Relaxed structures: Re(0001) on N-ended Ta2N(−12−11) (ε-Fe2N structure)

The metal film is strained to fit the substrate, and the learned potential PET-MAD placed it. DFT then relaxed the substrate's upper half and the film's two nearest planes, with the rest of the film rigid.

The substrate's slab alone (12 N and 24 Ta atoms), relaxed in r2SCAN+rVV10:
36
Lattice="1.4244 7.0747 0 -7.2167 0 0 0 0 27.4224" pbc="T T F"
N -0.21 1.796 5.5
N -4.072 6.513 5.501
Ta 0.049 3.865 5.649
Ta -1.993 6.359 5.649
Ta -5.259 1.602 5.676
Ta -2.342 1.981 5.88
Ta -4.311 4.387 5.88
Ta 1.061 6.776 5.95
N -0.458 5.533 6.813
Ta -0.057 1.908 7.843
Ta -1.964 4.3 7.81
Ta -3.933 6.641 7.844
N -2.204 2.166 7.97
N -4.104 4.486 7.971
Ta -2.381 0.018 8.198
Ta -4.323 2.368 8.208
Ta -6.243 4.736 8.197
N -5.792 1.166 9.18
Ta -1.997 2.312 10.129
Ta -3.92 4.66 10.129
Ta 1.393 7.049 10.199
N -2.152 0.176 10.375
N -6.044 4.93 10.375
Ta -4.29 0.447 10.511
Ta -6.2 2.781 10.511
Ta -0.96 5.122 10.54
N -2.482 3.876 11.488
Ta -3.983 2.647 12.395
Ta -1.989 0.345 12.537
Ta -5.846 5.056 12.537
Ta -0.924 3.037 12.612
Ta -2.998 5.569 12.612
N -4.13 0.566 12.834
Ta -6.307 0.745 12.796
N -6.052 2.914 12.834
N 0.907 6.651 13.644

The strained film alone (32 Re atoms), relaxed in r2SCAN+rVV10:
32
Lattice="1.4244 7.0747 0 -7.2167 0 0 0 0 27.4224" pbc="T T F"
Re -5.171 0.141 15.582
Re -0.483 1.026 15.582
Re -3.011 1.91 15.582
Re -5.539 2.794 15.582
Re -0.85 3.679 15.582
Re -3.379 4.563 15.582
Re -5.907 5.447 15.582
Re -1.218 6.332 15.582
Re -2.032 0.714 17.699
Re -4.561 1.598 17.699
Re 0.128 2.483 17.699
Re -2.4 3.367 17.699
Re -4.929 4.251 17.699
Re -0.24 5.136 17.699
Re -2.768 6.02 17.699
Re -5.296 6.904 17.699
Re -5.181 0.154 20.011
Re -0.493 1.038 20.011
Re -3.021 1.923 20.011
Re -5.549 2.807 20.011
Re -0.861 3.691 20.011
Re -3.389 4.576 20.011
Re -5.917 5.46 20.011
Re -1.229 6.344 20.011
Re -2.056 0.744 22.236
Re -4.584 1.628 22.236
Re 0.105 2.512 22.236
Re -2.424 3.397 22.236
Re -4.952 4.281 22.236
Re -0.263 5.165 22.236
Re -2.791 6.05 22.236
Re -5.32 6.934 22.236
